Relaxed structures from a DFT study of Ga on Cu's site at the coherent twin boundary on (111) in Cu (Fm-3m)

They can include metastable forms and reference structures, such as a clean host or a free molecule. Learned potentials proposed many of the starting structures, and made any amorphous part.

A guest at one site (Cu191Ga), relaxed in r2SCAN:
192
Lattice="7.5852 -4.3793 0 0 8.7586 0 0 0 33.0426" pbc="T T T"
Cu 1.265 -0.73 2.049
Cu 3.792 -0.73 2.049
Cu 0 1.461 2.049
Cu 2.528 1.46 2.045
Cu 5.057 1.461 2.049
Cu 1.264 3.649 2.049
Cu 3.793 3.649 2.049
Cu 5.057 -2.92 2.051
Cu 6.32 -0.729 2.051
Cu 6.322 3.65 2.051
Cu 0 5.839 2.051
Cu 2.528 5.837 2.051
Cu 6.322 -3.647 4.114
Cu 5.054 -1.46 4.114
Cu 7.582 -1.458 4.112
Cu 1.265 0.73 4.11
Cu 3.792 0.73 4.11
Cu 6.32 0.732 4.114
Cu 2.528 2.919 4.11
Cu 5.06 2.922 4.112
Cu 1.263 5.107 4.114
Cu 3.794 5.107 4.114
Cu 0.003 7.299 4.114
Cu 2.528 7.295 4.112
Cu 6.317 -2.188 6.179
Cu 2.528 -0.011 6.168
Cu 5.061 -0.002 6.176
Cu 7.582 0.002 6.179
Cu 1.255 2.195 6.168
Cu 3.802 2.195 6.168
Cu 6.325 2.191 6.179
Cu 2.528 4.384 6.176
Cu 5.06 4.382 6.179
Cu 7.581 4.377 6.176
Cu 1.264 6.565 6.179
Cu 3.793 6.565 6.179
Cu 5.057 -2.92 8.255
Cu 7.569 -2.921 8.255
Cu 3.802 -0.744 8.255
Cu 6.324 -0.731 8.255
Ga 2.528 1.46 8.255
Cu 5.073 1.459 8.255
Cu 6.318 3.648 8.255
Cu 1.257 3.664 8.255
Cu 3.8 3.664 8.255
Cu 0 5.839 8.255
Cu 2.528 5.842 8.255
Cu 1.255 8.015 8.255
Cu 6.317 -2.188 10.331
Cu 2.528 -0.011 10.342
Cu 5.061 -0.002 10.334
Cu 7.582 0.002 10.331
Cu 1.255 2.195 10.342
Cu 3.802 2.195 10.342
Cu 6.325 2.191 10.331
Cu 2.528 4.384 10.334
Cu 5.06 4.382 10.331
Cu 7.581 4.377 10.334
Cu 1.264 6.565 10.331
Cu 3.793 6.565 10.331
Cu 6.322 -3.647 12.396
Cu 5.054 -1.46 12.396
Cu 7.582 -1.458 12.398
Cu 1.265 0.73 12.4
Cu 3.792 0.73 12.4
Cu 6.32 0.732 12.396
Cu 2.528 2.919 12.4
Cu 5.06 2.922 12.398
Cu 1.263 5.107 12.396
Cu 3.794 5.107 12.396
Cu 0.003 7.299 12.396
Cu 2.528 7.295 12.398
Cu 5.057 -2.92 14.459
Cu 1.265 -0.73 14.461
Cu 3.792 -0.73 14.461
Cu 6.32 -0.729 14.459
Cu 0 1.461 14.461
Cu 2.528 1.46 14.465
Cu 5.057 1.461 14.461
Cu 1.264 3.649 14.461
Cu 3.793 3.649 14.461
Cu 6.322 3.65 14.459
Cu 0 5.839 14.459
Cu 2.528 5.837 14.459
Cu 3.792 -2.19 16.522
Cu 6.321 -2.189 16.522
Cu 0 0 16.523
Cu 2.528 -0.001 16.524
Cu 5.057 0 16.523
Cu 1.264 2.19 16.524
Cu 3.793 2.19 16.524
Cu 6.321 2.19 16.522
Cu -0.001 4.379 16.522
Cu 2.528 4.379 16.523
Cu 5.057 4.379 16.522
Cu 1.264 6.568 16.522
Cu 6.321 -3.649 18.585
Cu 2.528 -1.46 18.585
Cu 5.057 -1.46 18.585
Cu 1.264 0.73 18.586
Cu 3.793 0.73 18.586
Cu 6.321 0.73 18.585
Cu -0.001 2.92 18.585
Cu 2.528 2.92 18.586
Cu 5.057 2.92 18.585
Cu 1.264 5.109 18.585
Cu 3.793 5.109 18.585
Cu 0 7.299 18.585
Cu 5.057 -2.92 20.648
Cu 1.264 -0.73 20.648
Cu 3.792 -0.73 20.648
Cu 6.321 -0.73 20.648
Cu 0 1.46 20.648
Cu 2.528 1.46 20.648
Cu 5.057 1.46 20.648
Cu 1.264 3.649 20.648
Cu 3.793 3.649 20.648
Cu 6.321 3.65 20.648
Cu 0 5.839 20.648
Cu 2.528 5.839 20.648
Cu 3.792 -2.189 22.709
Cu 6.321 -2.19 22.709
Cu 0 0 22.709
Cu 2.528 0 22.709
Cu 5.057 0 22.709
Cu 1.264 2.19 22.709
Cu 3.792 2.19 22.709
Cu 6.321 2.19 22.709
Cu 0 4.379 22.709
Cu 2.528 4.379 22.709
Cu 5.057 4.379 22.709
Cu 1.264 6.569 22.709
Cu 6.321 -3.65 24.776
Cu 2.528 -1.459 24.776
Cu 5.057 -1.46 24.776
Cu 1.264 0.73 24.776
Cu 3.793 0.73 24.776
Cu 6.321 0.73 24.776
Cu 0 2.919 24.776
Cu 2.528 2.92 24.776
Cu 5.056 2.919 24.776
Cu 1.264 5.109 24.776
Cu 3.792 5.109 24.776
Cu 0 7.299 24.776
Cu 3.792 -2.189 26.843
Cu 6.321 -2.19 26.843
Cu 0 0 26.844
Cu 2.528 0 26.844
Cu 5.057 0 26.844
Cu 1.264 2.19 26.844
Cu 3.792 2.19 26.844
Cu 6.321 2.19 26.843
Cu 0 4.379 26.843
Cu 2.528 4.379 26.844
Cu 5.057 4.379 26.843
Cu 1.264 6.569 26.843
Cu 5.057 -2.92 28.905
Cu 1.264 -0.73 28.905
Cu 3.792 -0.73 28.905
Cu 6.321 -0.73 28.905
Cu 0 1.46 28.905
Cu 2.528 1.46 28.905
Cu 5.057 1.46 28.905
Cu 1.264 3.649 28.905
Cu 3.793 3.649 28.905
Cu 6.321 3.65 28.905
Cu 0 5.839 28.905
Cu 2.528 5.839 28.905
Cu 6.321 -3.649 30.968
Cu 2.528 -1.46 30.967
Cu 5.057 -1.46 30.968
Cu 1.264 0.73 30.967
Cu 3.793 0.73 30.967
Cu 6.321 0.73 30.968
Cu -0.001 2.92 30.967
Cu 2.528 2.92 30.967
Cu 5.057 2.92 30.967
Cu 1.264 5.109 30.968
Cu 3.793 5.109 30.968
Cu 0 7.299 30.968
Cu 3.792 -2.19 33.031
Cu 6.321 -2.189 33.031
Cu 0 0 33.03
Cu 2.528 -0.001 33.028
Cu 5.057 0 33.03
Cu 1.264 2.19 33.028
Cu 3.793 2.19 33.028
Cu 6.321 2.19 33.031
Cu -0.001 4.379 33.031
Cu 2.528 4.379 33.03
Cu 5.057 4.379 33.031
Cu 1.264 6.568 33.031

A guest at one site (Cu191Ga), relaxed in r2SCAN:
192
Lattice="7.5852 -4.3793 0 0 8.7586 0 0 0 33.0426" pbc="T T T"
Cu 5.053 -2.917 2.047
Cu 1.264 -0.73 2.044
Cu 0 1.459 2.044
Cu 2.532 1.462 2.047
Cu 6.322 3.65 2.044
Cu 0 5.835 2.047
Cu 3.791 -0.728 2.051
Cu 6.32 -0.732 2.051
Cu 5.059 1.46 2.051
Cu 1.266 3.647 2.051
Cu 3.794 3.652 2.051
Cu 2.526 5.839 2.051
Cu 6.312 -3.644 4.102
Cu 2.531 -1.461 4.112
Cu 5.053 -1.458 4.117
Cu 1.273 0.735 4.102
Cu 3.796 0.732 4.117
Cu 6.321 0.726 4.117
Cu 0 2.923 4.112
Cu 2.532 2.921 4.117
Cu 5.054 2.918 4.112
Cu 1.264 5.105 4.117
Cu 3.789 5.111 4.117
Cu 0 7.288 4.102
Cu 3.793 -2.19 6.186
Cu 6.313 -2.175 6.186
Ga 0 0 6.191
Cu 2.545 0 6.186
Cu 5.057 0 6.186
Cu 1.273 2.204 6.186
Cu 3.793 2.19 6.186
Cu 6.313 2.175 6.186
Cu 0 4.379 6.186
Cu 2.528 4.379 6.186
Cu 5.04 4.379 6.186
Cu 1.273 6.554 6.186
Cu 5.054 -2.918 8.267
Cu 1.274 -0.736 8.277
Cu 3.796 -0.732 8.262
Cu 6.321 -0.726 8.262
Cu 0 1.471 8.277
Cu 2.531 1.461 8.267
Cu 5.053 1.458 8.262
Cu 3.789 3.647 8.262
Cu 6.311 3.644 8.277
Cu 1.264 3.653 8.262
Cu 0 5.836 8.267
Cu 2.532 5.837 8.262
Cu 3.79 -2.188 10.334
Cu 6.319 -2.189 10.335
Cu 0 0 10.34
Cu 2.53 0.002 10.335
Cu 5.057 0 10.333
Cu 1.266 2.19 10.335
Cu 3.795 2.191 10.334
Cu 6.321 2.187 10.335
Cu 0 4.376 10.334
Cu 2.528 4.379 10.333
Cu 5.055 4.381 10.335
Cu 1.264 6.567 10.335
Cu 6.32 -3.649 12.398
Cu 2.527 -1.459 12.397
Cu 5.056 -1.46 12.396
Cu 1.265 0.73 12.398
Cu 3.793 0.731 12.396
Cu 6.321 0.729 12.396
Cu 0 2.918 12.397
Cu 2.529 2.92 12.396
Cu 5.058 2.92 12.397
Cu 1.264 5.108 12.396
Cu 3.792 5.11 12.396
Cu 0 7.298 12.398
Cu 5.056 -2.919 14.459
Cu 1.264 -0.73 14.46
Cu 3.792 -0.73 14.458
Cu 6.321 -0.73 14.458
Cu 0 1.46 14.46
Cu 2.529 1.46 14.459
Cu 5.057 1.46 14.458
Cu 1.264 3.649 14.458
Cu 3.793 3.65 14.458
Cu 6.321 3.65 14.46
Cu 0 5.838 14.459
Cu 2.528 5.839 14.458
Cu 3.792 -2.19 16.521
Cu 6.321 -2.189 16.521
Cu 0 0 16.522
Cu 2.529 0 16.521
Cu 5.057 0 16.52
Cu 1.264 2.19 16.521
Cu 3.793 2.19 16.521
Cu 6.321 2.189 16.521
Cu 0 4.379 16.521
Cu 2.528 4.379 16.52
Cu 5.057 4.379 16.521
Cu 1.264 6.569 16.521
Cu 6.321 -3.649 18.583
Cu 2.529 -1.46 18.584
Cu 5.057 -1.46 18.583
Cu 1.264 0.73 18.583
Cu 3.793 0.73 18.583
Cu 6.321 0.73 18.583
Cu 0 2.92 18.584
Cu 2.528 2.92 18.583
Cu 5.057 2.919 18.584
Cu 1.264 5.109 18.583
Cu 3.792 5.109 18.583
Cu 0 7.299 18.583
Cu 5.057 -2.92 20.645
Cu 1.264 -0.73 20.645
Cu 3.793 -0.73 20.646
Cu 6.321 -0.73 20.646
Cu 0 1.46 20.645
Cu 2.528 1.46 20.645
Cu 5.057 1.46 20.646
Cu 1.264 3.65 20.646
Cu 3.793 3.649 20.646
Cu 6.321 3.649 20.645
Cu 0 5.839 20.645
Cu 2.529 5.839 20.646
Cu 3.793 -2.19 22.707
Cu 6.321 -2.19 22.707
Cu 0 0 22.707
Cu 2.528 0 22.707
Cu 5.057 0 22.708
Cu 1.264 2.189 22.707
Cu 3.792 2.19 22.707
Cu 6.321 2.19 22.707
Cu 0 4.379 22.707
Cu 2.528 4.379 22.708
Cu 5.057 4.379 22.707
Cu 1.264 6.569 22.707
Cu 6.321 -3.649 24.774
Cu 2.529 -1.46 24.774
Cu 5.057 -1.46 24.774
Cu 1.264 0.73 24.774
Cu 3.792 0.73 24.774
Cu 6.321 0.73 24.774
Cu 0 2.92 24.774
Cu 2.528 2.919 24.774
Cu 5.057 2.919 24.774
Cu 1.264 5.109 24.774
Cu 3.793 5.109 24.774
Cu 0 7.299 24.774
Cu 3.792 -2.19 26.842
Cu 6.321 -2.19 26.842
Cu 0 0 26.841
Cu 2.528 0 26.842
Cu 5.057 0 26.841
Cu 1.264 2.19 26.842
Cu 3.793 2.19 26.842
Cu 6.321 2.19 26.842
Cu 0 4.379 26.842
Cu 2.528 4.379 26.841
Cu 5.057 4.379 26.842
Cu 1.264 6.569 26.842
Cu 5.056 -2.919 28.903
Cu 1.264 -0.73 28.903
Cu 3.793 -0.73 28.903
Cu 6.321 -0.73 28.903
Cu 0 1.46 28.903
Cu 2.529 1.46 28.903
Cu 5.057 1.46 28.903
Cu 1.264 3.649 28.903
Cu 3.793 3.65 28.903
Cu 6.321 3.65 28.903
Cu 0 5.838 28.903
Cu 2.528 5.839 28.903
Cu 6.32 -3.649 30.964
Cu 2.528 -1.46 30.965
Cu 5.056 -1.46 30.966
Cu 1.265 0.73 30.964
Cu 3.793 0.731 30.966
Cu 6.321 0.729 30.966
Cu 0 2.919 30.965
Cu 2.529 2.92 30.966
Cu 5.057 2.92 30.965
Cu 1.264 5.108 30.966
Cu 3.792 5.11 30.966
Cu 0 7.298 30.964
Cu 3.791 -2.189 33.029
Cu 6.32 -2.19 33.027
Cu 0 0 33.022
Cu 2.529 0.001 33.027
Cu 5.057 0 33.03
Cu 1.265 2.189 33.027
Cu 3.795 2.191 33.029
Cu 6.322 2.189 33.027
Cu 0 4.377 33.029
Cu 2.528 4.379 33.03
Cu 5.057 4.38 33.027
Cu 1.264 6.568 33.027

A guest at one site (Cu191Ga), relaxed in r2SCAN:
192
Lattice="7.5852 -4.3793 0 0 8.7586 0 0 0 33.0426" pbc="T T T"
Cu 7.576 -2.914 2.036
Cu 3.795 -0.731 2.047
Cu 2.538 1.465 2.036
Cu 6.318 3.648 2.047
Cu 1.264 3.652 2.047
Cu 1.264 8.018 2.036
Cu 5.054 -2.917 2.052
Cu 6.318 -0.728 2.052
Cu 5.06 1.462 2.052
Cu 3.796 3.651 2.052
Cu 0 5.835 2.052
Cu 2.528 5.835 2.052
Cu 5.057 -1.46 4.123
Cu 7.577 -1.446 4.123
Ga 1.264 0.73 4.123
Cu 3.809 0.73 4.123
Cu 6.321 0.73 4.123
Cu 2.537 2.934 4.123
Cu 5.057 2.92 4.123
Cu 7.577 2.905 4.123
Cu 1.264 5.109 4.123
Cu 3.793 5.109 4.123
Cu 6.304 5.109 4.123
Cu 2.536 7.284 4.123
Cu 3.796 -2.191 6.193
Cu 6.318 -2.188 6.198
Cu 2.538 -0.006 6.209
Cu 5.06 -0.002 6.193
Cu 1.264 2.201 6.209
Cu 3.796 2.191 6.198
Cu 6.318 2.188 6.193
Cu 0 4.383 6.193
Cu 2.528 4.383 6.193
Cu 5.054 4.377 6.193
Cu 7.576 4.374 6.209
Cu 1.264 6.565 6.198
Cu 1.264 -0.729 8.27
Cu 3.796 -0.732 8.268
Cu 6.323 -0.73 8.264
Cu 0.001 1.459 8.27
Cu 2.528 1.459 8.27
Cu 5.056 1.458 8.264
Cu 7.584 1.461 8.264
Cu 3.791 3.65 8.264
Cu 6.318 3.647 8.268
Cu 1.264 3.653 8.268
Cu 2.53 5.841 8.264
Cu 5.057 5.837 8.264
Cu 3.793 -2.19 10.333
Cu 6.32 -2.189 10.333
Cu 2.529 0 10.336
Cu 5.057 0 10.333
Cu 1.264 2.191 10.336
Cu 3.793 2.19 10.333
Cu 6.321 2.189 10.333
Cu 0 4.38 10.333
Cu 2.529 4.38 10.333
Cu 5.056 4.38 10.333
Cu 7.584 4.379 10.336
Cu 1.264 6.568 10.333
Cu 6.321 -3.649 12.396
Cu 2.528 -1.46 12.396
Cu 5.056 -1.46 12.395
Cu 1.264 0.73 12.395
Cu 3.793 0.73 12.396
Cu 6.321 0.73 12.395
Cu 0 2.92 12.396
Cu 2.529 2.92 12.396
Cu 5.057 2.92 12.395
Cu 1.264 5.109 12.395
Cu 3.793 5.109 12.395
Cu 0 7.298 12.396
Cu 5.056 -2.919 14.458
Cu 1.264 -0.73 14.457
Cu 3.793 -0.73 14.458
Cu 6.321 -0.73 14.458
Cu 0 1.46 14.457
Cu 2.528 1.46 14.457
Cu 5.057 1.46 14.458
Cu 1.264 3.649 14.458
Cu 3.793 3.65 14.458
Cu 6.321 3.649 14.458
Cu 0 5.839 14.458
Cu 2.528 5.839 14.458
Cu 3.793 -2.19 16.52
Cu 6.321 -2.19 16.519
Cu 0 0 16.52
Cu 2.528 0 16.52
Cu 5.057 0 16.52
Cu 1.264 2.19 16.52
Cu 3.792 2.19 16.519
Cu 6.321 2.19 16.52
Cu 0 4.379 16.52
Cu 2.528 4.379 16.52
Cu 5.057 4.379 16.52
Cu 1.264 6.569 16.519
Cu 6.321 -3.649 18.582
Cu 2.528 -1.46 18.582
Cu 5.057 -1.46 18.582
Cu 1.264 0.73 18.582
Cu 3.793 0.73 18.582
Cu 6.321 0.73 18.582
Cu 0 2.919 18.582
Cu 2.528 2.919 18.582
Cu 5.057 2.919 18.582
Cu 1.264 5.109 18.582
Cu 3.793 5.109 18.582
Cu 0 7.299 18.582
Cu 5.057 -2.919 20.644
Cu 1.264 -0.73 20.644
Cu 3.793 -0.73 20.644
Cu 6.321 -0.73 20.644
Cu 0 1.46 20.644
Cu 2.528 1.46 20.644
Cu 5.057 1.46 20.644
Cu 1.264 3.65 20.644
Cu 3.793 3.649 20.644
Cu 6.321 3.649 20.644
Cu 0 5.839 20.644
Cu 2.528 5.839 20.644
Cu 3.793 -2.19 22.705
Cu 6.321 -2.19 22.705
Cu 0 0 22.705
Cu 2.528 0 22.705
Cu 5.057 0 22.705
Cu 1.264 2.19 22.705
Cu 3.793 2.19 22.705
Cu 6.321 2.19 22.705
Cu 0 4.379 22.705
Cu 2.528 4.379 22.705
Cu 5.057 4.379 22.705
Cu 1.264 6.569 22.705
Cu 6.321 -3.649 24.772
Cu 2.528 -1.46 24.772
Cu 5.057 -1.46 24.772
Cu 1.264 0.73 24.772
Cu 3.793 0.73 24.772
Cu 6.321 0.73 24.772
Cu 0 2.919 24.772
Cu 2.529 2.919 24.772
Cu 5.057 2.92 24.772
Cu 1.264 5.109 24.772
Cu 3.793 5.109 24.772
Cu 0 7.299 24.772
Cu 3.792 -2.19 26.84
Cu 6.32 -2.189 26.839
Cu 0 0 26.839
Cu 2.528 0 26.839
Cu 5.057 0 26.84
Cu 1.264 2.189 26.839
Cu 3.793 2.19 26.839
Cu 6.321 2.19 26.84
Cu 0 4.379 26.84
Cu 2.529 4.379 26.84
Cu 5.057 4.38 26.84
Cu 1.264 6.568 26.839
Cu 5.056 -2.919 28.902
Cu 1.264 -0.731 28.899
Cu 3.792 -0.73 28.9
Cu 6.32 -0.73 28.902
Cu -0.001 1.46 28.899
Cu 2.529 1.46 28.899
Cu 5.057 1.461 28.902
Cu 1.264 3.649 28.9
Cu 3.794 3.65 28.902
Cu 6.321 3.65 28.9
Cu 0 5.838 28.902
Cu 2.528 5.838 28.902
Cu 6.321 -3.649 30.962
Cu 5.055 -1.459 30.965
Cu 7.584 -1.46 30.962
Cu 1.264 0.73 30.957
Cu 3.793 0.731 30.962
Cu 6.321 0.73 30.965
Cu 2.529 2.919 30.962
Cu 5.059 2.921 30.965
Cu 1.264 5.107 30.965
Cu 3.793 5.109 30.965
Cu 0.001 7.298 30.962
Cu 2.528 7.298 30.962
Cu 6.317 -2.187 33.025
Cu 0 0 33.021
Cu 2.528 0 33.021
Cu 5.056 0.002 33.029
Cu 7.584 -0.002 33.029
Cu 1.264 2.189 33.021
Cu 3.796 2.192 33.025
Cu 6.324 2.19 33.029
Cu 2.53 4.377 33.029
Cu 5.058 4.382 33.029
Cu 1.264 6.565 33.025
Cu 3.79 6.569 33.029

A guest at one site (Cu191Ga), relaxed in r2SCAN:
192
Lattice="7.5852 -4.3793 0 0 8.7586 0 0 0 33.0426" pbc="T T T"
Cu 5.057 -2.92 2.059
Cu 7.569 -2.919 2.059
Cu 3.801 -0.744 2.059
Cu 6.321 -0.73 2.059
Ga 2.528 1.46 2.059
Cu 5.073 1.46 2.059
Cu 6.321 3.649 2.059
Cu 1.256 3.664 2.059
Cu 3.801 3.664 2.059
Cu 0 5.839 2.059
Cu 2.528 5.839 2.059
Cu 1.256 8.014 2.059
Cu 5.06 -1.462 4.13
Cu 7.582 -1.458 4.135
Cu 1.255 0.724 4.146
Cu 3.802 0.724 4.146
Cu 6.324 0.728 4.13
Cu 2.528 2.93 4.146
Cu 5.06 2.921 4.135
Cu 7.582 2.918 4.13
Cu 1.264 5.113 4.13
Cu 3.792 5.113 4.13
Cu 6.318 5.107 4.13
Cu 2.528 7.296 4.135
Cu 3.794 -2.188 6.195
Cu 6.322 -2.192 6.195
Cu 2.528 0.001 6.202
Cu 5.061 -0.002 6.199
Cu 1.265 2.189 6.202
Cu 3.792 2.189 6.202
Cu 6.32 2.187 6.195
Cu 0.003 4.38 6.195
Cu 2.528 4.384 6.199
Cu 5.054 4.38 6.195
Cu 7.581 4.377 6.199
Cu 1.263 6.571 6.195
Cu 5.057 -2.92 8.263
Cu 1.264 -0.73 8.266
Cu 3.793 -0.73 8.266
Cu 6.323 -0.731 8.264
Cu 0 1.459 8.266
Cu 2.528 1.46 8.271
Cu 5.057 1.459 8.266
Cu 1.265 3.65 8.266
Cu 3.792 3.65 8.266
Cu 6.319 3.648 8.264
Cu 0 5.839 8.263
Cu 2.528 5.841 8.264
Cu 3.793 -2.19 10.331
Cu 6.321 -2.19 10.331
Cu -0.001 0 10.332
Cu 2.528 -0.001 10.333
Cu 5.057 0 10.332
Cu 1.264 2.19 10.333
Cu 3.793 2.19 10.333
Cu 6.321 2.19 10.331
Cu 0 4.38 10.331
Cu 2.528 4.38 10.332
Cu 5.057 4.38 10.331
Cu 1.264 6.569 10.331
Cu 6.321 -3.649 12.394
Cu 2.528 -1.46 12.394
Cu 5.057 -1.46 12.394
Cu 1.264 0.73 12.393
Cu 3.793 0.73 12.393
Cu 6.321 0.73 12.394
Cu -0.001 2.92 12.394
Cu 2.528 2.92 12.393
Cu 5.057 2.92 12.394
Cu 1.264 5.109 12.394
Cu 3.793 5.109 12.394
Cu 0 7.299 12.394
Cu 5.057 -2.92 14.456
Cu 1.264 -0.73 14.455
Cu 3.792 -0.73 14.455
Cu 6.321 -0.73 14.456
Cu 0 1.46 14.455
Cu 2.528 1.46 14.456
Cu 5.057 1.46 14.455
Cu 1.264 3.649 14.455
Cu 3.793 3.649 14.455
Cu 6.321 3.65 14.456
Cu 0 5.839 14.456
Cu 2.528 5.839 14.456
Cu 3.792 -2.19 16.518
Cu 6.321 -2.19 16.518
Cu 0 0 16.518
Cu 2.528 0 16.518
Cu 5.057 0 16.518
Cu 1.264 2.19 16.518
Cu 3.792 2.19 16.518
Cu 6.321 2.19 16.518
Cu 0 4.379 16.518
Cu 2.528 4.379 16.518
Cu 5.057 4.379 16.518
Cu 1.264 6.569 16.518
Cu 6.321 -3.65 18.58
Cu 2.528 -1.46 18.58
Cu 5.057 -1.46 18.58
Cu 1.264 0.73 18.58
Cu 3.792 0.73 18.58
Cu 6.321 0.73 18.58
Cu 0 2.919 18.58
Cu 2.528 2.919 18.58
Cu 5.057 2.919 18.58
Cu 1.264 5.109 18.58
Cu 3.792 5.109 18.58
Cu 0 7.299 18.58
Cu 5.057 -2.92 20.641
Cu 1.264 -0.73 20.642
Cu 3.793 -0.73 20.642
Cu 6.321 -0.73 20.642
Cu 0 1.46 20.642
Cu 2.528 1.46 20.642
Cu 5.057 1.46 20.642
Cu 1.264 3.649 20.642
Cu 3.793 3.649 20.642
Cu 6.321 3.649 20.642
Cu 0 5.839 20.641
Cu 2.528 5.839 20.642
Cu 3.793 -2.19 22.703
Cu 6.321 -2.19 22.703
Cu 0 0 22.703
Cu 2.528 0 22.703
Cu 5.057 0 22.703
Cu 1.264 2.19 22.703
Cu 3.793 2.19 22.703
Cu 6.321 2.19 22.703
Cu 0 4.379 22.703
Cu 2.528 4.379 22.703
Cu 5.057 4.379 22.703
Cu 1.264 6.569 22.703
Cu 6.321 -3.649 24.77
Cu 5.056 -1.46 24.77
Cu 7.584 -1.459 24.77
Cu 1.264 0.73 24.77
Cu 3.792 0.73 24.77
Cu 6.321 0.73 24.77
Cu 2.528 2.919 24.77
Cu 5.058 2.92 24.77
Cu 1.264 5.109 24.77
Cu 3.793 5.109 24.77
Cu 0 7.299 24.77
Cu 2.528 7.298 24.77
Cu 6.32 -2.189 26.838
Cu 0 0 26.837
Cu 2.528 -0.001 26.836
Cu 5.056 0 26.837
Cu 7.584 0 26.838
Cu 1.264 2.19 26.836
Cu 3.793 2.19 26.836
Cu 6.322 2.19 26.838
Cu 2.528 4.379 26.837
Cu 5.058 4.38 26.838
Cu 1.264 6.568 26.838
Cu 3.792 6.568 26.838
Cu 5.057 -2.92 28.901
Cu 1.265 -0.731 28.898
Cu 3.792 -0.731 28.898
Cu 6.319 -0.729 28.9
Cu 0 1.461 28.898
Cu 2.528 1.46 28.893
Cu 5.057 1.461 28.898
Cu 1.263 3.649 28.898
Cu 3.793 3.649 28.898
Cu 6.323 3.651 28.9
Cu 0 5.839 28.901
Cu 2.528 5.837 28.9
Cu 6.322 -3.647 30.964
Cu 5.054 -1.46 30.964
Cu 7.581 -1.458 30.96
Cu 1.265 0.73 30.957
Cu 3.792 0.73 30.957
Cu 6.32 0.732 30.964
Cu 2.528 2.919 30.957
Cu 5.061 2.922 30.96
Cu 1.263 5.107 30.964
Cu 3.794 5.107 30.964
Cu 0.003 7.299 30.964
Cu 2.528 7.294 30.96
Cu 6.318 -2.188 33.03
Cu 2.528 -0.011 33.014
Cu 5.06 -0.002 33.025
Cu 7.582 0.002 33.03
Cu 1.255 2.195 33.014
Cu 3.802 2.195 33.014
Cu 6.324 2.192 33.03
Cu 2.528 4.382 33.025
Cu 5.06 4.381 33.03
Cu 7.582 4.378 33.025
Cu 1.264 6.565 33.03
Cu 3.792 6.565 33.03
